Relaxed structures: Fddd Sc2Se3(001) on P43212 Cu2S(100)

2 cells of Sc2Se3(001) on 2 of Cu2S(100), with [100] along [010]; the film is strained by +3.2% and +2.5% in the plane and −1.2% along its normal. The learned potential PET-MAD placed the film on the substrate, for up to three pairs of terminations. DFT then relaxed up to 6 Å on each side of the interface, with the rest of the substrate held and the rest of the film rigid, and the same atoms of each slab alone.

The interface (96 Cu, 48 S, 32 Sc and 48 Se atoms), relaxed in r2SCAN+rVV10:
224
Lattice="7.9366 0 0 0 11.1164 0 0 0 60.48" pbc="T T F"
S 3.116 5.2 6.825
S 7.084 5.2 6.825
Cu 1.091 4.646 7.647
Cu 5.06 4.646 7.647
Cu 2.473 6.883 7.973
Cu 6.442 6.883 7.973
S 1.672 2.599 9.01
S 5.64 2.599 9.01
Cu 3.048 4.66 9.106
Cu 7.017 4.66 9.106
S 1.759 8.558 9.114
S 5.727 8.558 9.114
Cu 0.516 6.676 9.642
Cu 4.485 6.676 9.642
Cu 3.611 1.926 9.773
Cu 7.579 1.926 9.773
Cu 3.755 9.27 9.937
Cu 7.723 9.27 9.937
Cu 1.052 4.152 10.466
Cu 5.02 4.152 10.466
S 3.874 0.057 11.15
S 7.842 0.057 11.15
Cu 2.306 7.589 11.125
Cu 6.274 7.589 11.125
Cu 1.549 1.723 11.316
Cu 5.517 1.723 11.316
S 3.488 5.53 11.347
S 7.456 5.53 11.347
Cu 1.882 10.221 11.888
Cu 5.85 10.221 11.888
Cu 0.033 3.749 12.746
Cu 4.001 3.749 12.746
Cu 3.316 0.922 13.229
Cu 7.284 0.922 13.229
S 1.994 2.779 13.233
S 5.962 2.779 13.233
Cu 0.652 6.48 13.218
Cu 4.62 6.48 13.218
S 1.974 8.337 13.213
S 5.942 8.337 13.213
Cu 0.005 9.259 13.876
Cu 3.974 9.259 13.876
Cu 1.99 4.636 14.555
Cu 5.958 4.636 14.555
S 0.01 0 15.198
S 3.978 0 15.198
Cu 1.332 1.857 15.202
Cu 5.3 1.857 15.202
S 3.958 5.558 15.218
S 7.927 5.558 15.218
Cu 2.636 7.415 15.213
Cu 6.605 7.415 15.213
Cu 1.979 10.194 15.86
Cu 5.947 10.194 15.86
Cu 3.963 3.701 16.54
Cu 7.931 3.701 16.54
Cu 3.316 0.922 17.197
Cu 7.284 0.922 17.197
S 1.994 2.779 17.202
S 5.962 2.779 17.202
Cu 0.652 6.48 17.186
Cu 4.62 6.48 17.186
S 1.974 8.337 17.182
S 5.942 8.337 17.182
Cu 0.005 9.259 17.844
Cu 3.974 9.259 17.844
Cu 1.99 4.636 18.524
Cu 5.958 4.636 18.524
S 0.01 0 19.166
S 3.978 0 19.166
Cu 1.332 1.857 19.171
Cu 5.3 1.857 19.171
S 3.958 5.558 19.186
S 7.927 5.558 19.186
Cu 2.636 7.415 19.181
Cu 6.605 7.415 19.181
Cu 1.979 10.194 19.828
Cu 5.947 10.194 19.828
Cu 3.963 3.701 20.508
Cu 7.931 3.701 20.508
Cu 3.316 0.922 21.165
Cu 7.284 0.922 21.165
S 1.994 2.779 21.17
S 5.962 2.779 21.17
Cu 0.652 6.48 21.155
Cu 4.62 6.48 21.155
S 1.974 8.337 21.15
S 5.942 8.337 21.15
Cu 0.005 9.259 21.812
Cu 3.974 9.259 21.812
Cu 1.99 4.636 22.492
Cu 5.958 4.636 22.492
S 0.01 0 23.134
S 3.978 0 23.134
Cu 1.332 1.857 23.139
Cu 5.3 1.857 23.139
Cu 2.636 7.415 23.15
Cu 6.605 7.415 23.15
S 3.958 5.558 23.154
S 7.927 5.558 23.154
Cu 1.979 10.194 23.796
Cu 5.947 10.194 23.796
Cu 3.963 3.701 24.476
Cu 7.931 3.701 24.476
Cu 3.316 0.922 25.134
Cu 7.284 0.922 25.134
S 1.994 2.779 25.138
S 5.962 2.779 25.138
Cu 0.652 6.48 25.123
Cu 4.62 6.48 25.123
S 1.974 8.337 25.118
S 5.942 8.337 25.118
Cu 3.939 9.459 25.653
Cu 7.929 8.923 26.108
Cu 2.045 4.735 26.38
Cu 6.018 4.671 26.48
S 0.075 11.044 27.04
S 4.005 5.52 27.112
S 0.068 5.583 27.112
Cu 6.241 7.241 27.06
Cu 5.736 1.777 27.214
Cu 2.346 2.378 27.281
Cu 2.337 8.327 27.302
Cu 2.263 10.979 27.312
S 4.483 10.976 27.262
Cu 6.748 9.55 28.253
Cu 0.629 3.851 28.44
Cu 4.568 3.72 28.464
Cu 0.343 7.398 28.526
Cu 4.221 7.202 28.57
Cu 3.706 1.246 29.045
S 6.591 2.933 28.987
Cu 7.578 0.79 29.11
Cu 3.658 9.758 29.12
S 2.536 3.187 29.357
S 6.215 7.689 29.417
S 2.287 7.938 29.493
Cu 0.986 9.759 29.622
Cu 5.633 2.013 30.738
Cu 5.786 9.444 30.659
Cu 1.751 1.825 30.921
S 4.47 0.087 30.98
S 0.329 0.156 31.178
Cu 2.437 10.481 31.554
Sc 6.26 0.219 32.927
Se 6.182 2.947 32.893
Se 2.257 3.237 32.873
Se 2.264 8.475 32.941
Se 6.259 8.639 32.966
Sc 2.259 5.851 33.144
Sc 0.256 2.998 34.686
Sc 4.239 2.99 34.739
Sc 4.262 8.642 34.741
Se 0.252 0.251 34.805
Se 4.282 0.275 34.775
Se 4.207 5.794 34.789
Se 0.307 5.851 34.785
Sc 0.274 8.648 34.788
Se 6.267 2.987 36.588
Se 2.189 3.104 36.6
Se 2.31 8.527 36.64
Se 6.19 8.67 36.631
Sc 6.221 0.274 36.665
Sc 2.256 5.814 36.708
Sc 0.271 3.044 38.54
Sc 4.239 8.602 38.54
Se 4.291 0.212 38.578
Se 0.214 0.315 38.578
Se 0.323 5.77 38.578
Se 4.183 5.873 38.578
Sc 2.254 0.265 40.384
Se 2.195 3.043 40.428
Se 6.285 3.046 40.427
Sc 6.223 5.823 40.384
Se 2.317 8.604 40.427
Se 6.163 8.601 40.428
Sc 6.22 0.264 40.471
Sc 2.252 5.823 40.471
Se 4.181 0.214 42.277
Se 0.323 0.311 42.277
Sc 0.272 3.04 42.314
Se 0.213 5.772 42.277
Se 4.291 5.869 42.277
Sc 4.24 8.598 42.314
Sc 2.256 0.263 44.22
Sc 6.224 5.821 44.22
Se 2.196 2.991 44.26
Se 6.278 3.091 44.26
Se 6.164 8.55 44.26
Se 2.309 8.649 44.26
Se 0.332 0.266 46.109
Se 4.179 0.265 46.108
Sc 4.237 3.045 46.063
Se 0.211 5.823 46.108
Se 4.3 5.824 46.109
Sc 0.269 8.603 46.063
Sc 0.27 3.044 46.155
Sc 4.239 8.602 46.155
Sc 2.255 0.265 47.994
Se 2.307 2.992 47.958
Se 6.165 3.094 47.957
Sc 6.224 5.824 47.994
Se 6.275 8.55 47.958
Se 2.197 8.652 47.957
Sc 4.239 3.044 49.819
Sc 0.27 8.602 49.819
Se 0.319 0.195 49.934
Se 4.189 0.333 49.932
Se 4.287 5.753 49.934
Se 0.22 5.891 49.932
Se 6.237 3.024 51.711
Se 2.236 3.064 51.709
Se 2.269 8.582 51.711
Se 6.204 8.623 51.709
Sc 6.221 0.261 51.846
Sc 2.253 5.82 51.846
Sc 2.25 0.262 51.869
Sc 6.219 5.82 51.869
Sc 4.237 3.04 53.311
Sc 0.268 8.598 53.311
Se 0.254 0.052 53.669
Se 4.251 0.475 53.67
Se 4.222 5.61 53.669
Se 0.282 6.033 53.67

The strained slab of Fddd Sc2Se3(001) alone (32 Sc and 48 Se atoms), relaxed in r2SCAN+rVV10:
80
Lattice="7.9366 0 0 0 11.1164 0 0 0 34.56" pbc="T T F"
Se 6.202 2.828 6.882
Se 2.272 3.25 6.883
Se 2.234 8.386 6.881
Se 6.239 8.808 6.882
Sc 6.221 0.26 7.219
Sc 2.253 5.818 7.219
Sc 0.269 3.04 8.681
Sc 4.238 3.039 8.712
Sc 0.269 8.597 8.711
Sc 4.236 8.598 8.681
Se 0.272 0.241 8.836
Se 4.233 0.28 8.835
Se 0.265 5.838 8.835
Se 4.24 5.8 8.836
Se 6.277 2.972 10.614
Se 2.196 3.11 10.614
Se 2.309 8.53 10.614
Se 6.164 8.668 10.614
Sc 6.222 0.261 10.736
Sc 2.253 5.82 10.736
Se 4.29 0.212 12.59
Se 0.213 0.315 12.59
Sc 0.27 3.044 12.551
Se 0.321 5.77 12.59
Se 4.181 5.873 12.59
Sc 4.238 8.602 12.551
Sc 2.253 0.264 14.395
Se 2.193 3.043 14.439
Se 6.284 3.046 14.438
Sc 6.221 5.822 14.395
Se 2.316 8.604 14.438
Se 6.162 8.601 14.439
Sc 6.219 0.264 14.482
Sc 2.251 5.822 14.482
Se 4.18 0.214 16.288
Se 0.321 0.311 16.289
Sc 0.271 3.04 16.326
Se 0.211 5.772 16.288
Se 4.289 5.869 16.289
Sc 4.239 8.598 16.326
Sc 2.254 0.263 18.232
Sc 6.223 5.821 18.232
Se 2.194 2.991 18.271
Se 6.276 3.091 18.271
Se 6.163 8.549 18.271
Se 2.308 8.649 18.271
Se 0.331 0.266 20.12
Se 4.178 0.265 20.119
Sc 4.236 3.044 20.074
Se 0.21 5.823 20.119
Se 4.299 5.824 20.12
Sc 0.267 8.603 20.074
Sc 0.269 3.044 20.166
Sc 4.237 8.602 20.166
Sc 2.254 0.265 22.006
Se 2.306 2.992 21.97
Se 6.164 3.094 21.968
Sc 6.222 5.823 22.006
Se 6.274 8.55 21.97
Se 2.196 8.652 21.968
Sc 4.237 3.044 23.831
Sc 0.269 8.602 23.831
Se 0.318 0.194 23.945
Se 4.187 0.333 23.944
Se 4.286 5.753 23.945
Se 0.219 5.891 23.944
Se 6.236 3.024 25.722
Se 2.234 3.064 25.721
Se 2.267 8.582 25.722
Se 6.202 8.623 25.721
Sc 2.249 0.262 25.881
Sc 6.22 0.261 25.857
Sc 2.251 5.819 25.857
Sc 6.217 5.82 25.881
Sc 4.235 3.039 27.322
Sc 0.267 8.598 27.322
Se 0.253 0.052 27.68
Se 4.249 0.475 27.682
Se 4.221 5.61 27.68
Se 0.281 6.033 27.682
